Relaxed structures from a DFT study of AlH3(N(CH3)3) adsorbed on Al/Ni-terminated NiAl(110) precovered with 1.8 (Cp) per nm²

They can include metastable forms and reference structures, such as a clean host or a free molecule. Learned potentials proposed many of the starting structures, and made any amorphous part.

A slab (Al57C18H27NNi56), relaxed in rev-vdW-DF2 with the first 56 atoms held:
159
Lattice="14.112 0 0 -4.704 11.6418 0 0 0 25" pbc="T T F"
Ni 0 0 6
Ni 7.056 0 6
Al 4.704 0.832 6
Al 11.76 0.832 6
Ni 2.352 1.663 6
Ni 9.408 1.663 6
Al 0 2.495 6
Al 7.056 2.495 6
Ni 4.704 3.326 6
Ni 11.76 3.326 6
Al 2.352 4.158 6
Al 9.408 4.158 6
Ni 0 4.989 6
Ni 7.056 4.989 6
Al -2.352 5.821 6
Al 4.704 5.821 6
Ni 2.352 6.652 6
Ni 9.408 6.652 6
Al 0 7.484 6
Al 7.056 7.484 6
Ni -2.352 8.316 6
Ni 4.704 8.316 6
Al 2.352 9.147 6
Al 9.408 9.147 6
Ni 0 9.979 6
Ni 7.056 9.979 6
Al -2.352 10.81 6
Al 4.704 10.81 6
Ni 3.528 0 8.037
Ni 10.584 0 8.037
Al 1.176 0.832 8.037
Al 8.232 0.832 8.037
Ni 5.88 1.663 8.037
Ni 12.936 1.663 8.037
Al 3.528 2.495 8.037
Al 10.584 2.495 8.037
Ni 1.176 3.326 8.037
Ni 8.232 3.326 8.037
Al -1.176 4.158 8.037
Al 5.88 4.158 8.037
Ni 3.528 4.989 8.037
Ni 10.584 4.989 8.037
Al 1.176 5.821 8.037
Al 8.232 5.821 8.037
Ni -1.176 6.652 8.037
Ni 5.88 6.652 8.037
Al 3.528 7.484 8.037
Al 10.584 7.484 8.037
Ni 1.176 8.316 8.037
Ni 8.232 8.316 8.037
Al -1.176 9.147 8.037
Al 5.88 9.147 8.037
Ni -3.528 9.979 8.037
Ni 3.528 9.979 8.037
Al 1.176 10.81 8.037
Al 8.232 10.81 8.037
Al 4.676 0.815 10.024
Al 11.769 0.834 10.046
Ni 2.34 1.662 10.009
Al -0.004 2.491 10.034
Ni 9.415 6.666 9.984
Al 2.355 9.146 10.017
Al 9.419 9.157 10.046
Ni 0.006 9.974 10.02
Ni 7.073 9.987 10.012
Al 4.708 10.808 10.044
Ni -4.697 11.639 10.031
Ni 9.426 1.676 10.145
Al 7.074 2.488 10.089
Ni 4.706 3.339 10.101
Ni 11.759 3.346 10.066
Al 2.359 4.16 10.086
Al 9.395 4.153 10.054
Ni -0.03 4.988 10.144
Ni 7.045 4.985 10.142
Al -2.34 5.839 10.065
Ni 2.348 6.623 10.097
Al -0.012 7.475 10.079
Al 7.06 7.484 10.079
Ni -2.339 8.302 10.068
Ni 4.728 8.288 10.064
Al -2.352 10.81 10.059
Ni 2.339 11.633 10.052
Al 4.713 5.811 10.151
Ni 5.796 1.573 11.925
Ni 10.588 4.995 11.927
Ni 1.212 8.352 11.94
Ni 3.508 9.956 11.948
Ni 3.515 0.003 11.995
Ni 10.592 0.018 11.961
Ni 12.964 1.646 11.96
Ni 1.119 3.304 11.966
Ni 8.26 8.392 11.977
Ni -3.526 9.991 11.99
Al 3.473 2.459 12.114
Ni 8.334 3.292 12.076
Al 8.302 5.881 12.073
Ni -1.218 6.691 12.108
Al 3.519 7.521 12.109
Al 10.529 7.518 12.128
Al -1.17 9.199 12.122
Al 5.901 9.225 12.111
Al 1.176 0.83 12.184
Al 8.202 0.766 12.176
Al 10.658 2.477 12.245
Al -1.193 4.104 12.236
Al 5.927 4.055 12.154
Ni 3.424 5.003 12.171
Al 1.126 5.827 12.191
Ni 5.949 6.755 12.154
Al 1.153 10.777 12.195
Al 8.244 10.833 12.184
C 4.163 4.624 14.133
C 6.112 5.945 14.137
C 3.76 6.003 14.069
C 4.992 6.831 14.074
C 5.631 4.554 14.176
C 8.706 2.941 14.324
C -1.063 6.572 14.269
H 6.795 1.756 14.404
C 7.885 1.766 14.406
H 8.352 3.961 14.469
H 11.339 5.154 14.489
C -1.693 5.293 14.468
H 7.076 6.25 14.549
C 0.347 6.364 14.532
H 2.852 6.36 14.548
H -1.565 7.515 14.496
H 5.003 7.834 14.503
C 10.056 2.515 14.6
H 3.542 3.844 14.577
H 1.053 7.187 14.644
C 8.725 0.653 14.677
C 10.055 1.122 14.804
H 10.887 3.176 14.836
H 6.114 3.826 14.833
C -0.703 4.335 14.774
C 0.552 5.005 14.83
H 3.691 11.266 14.804
H 10.932 0.517 15.021
H -0.858 3.281 15.006
H 1.493 4.521 15.082
H -4.321 10.977 15.154
H -2.561 11.278 15.168
H -3.194 9.638 15.532
C -3.375 10.721 15.65
H 2.04 2.112 16.389
H 13.494 1.488 16.521
N -3.455 11.088 17.084
Al 0.829 1.455 17.239
H 8.617 10.568 17.243
H -1.368 11.36 17.258
H 9.756 9.237 17.639
H -1.938 9.71 17.675
C 9.568 10.32 17.732
C -2.165 10.788 17.748
H 0.862 1.65 18.834
H 9.509 10.596 18.792
H -2.222 11.082 18.803
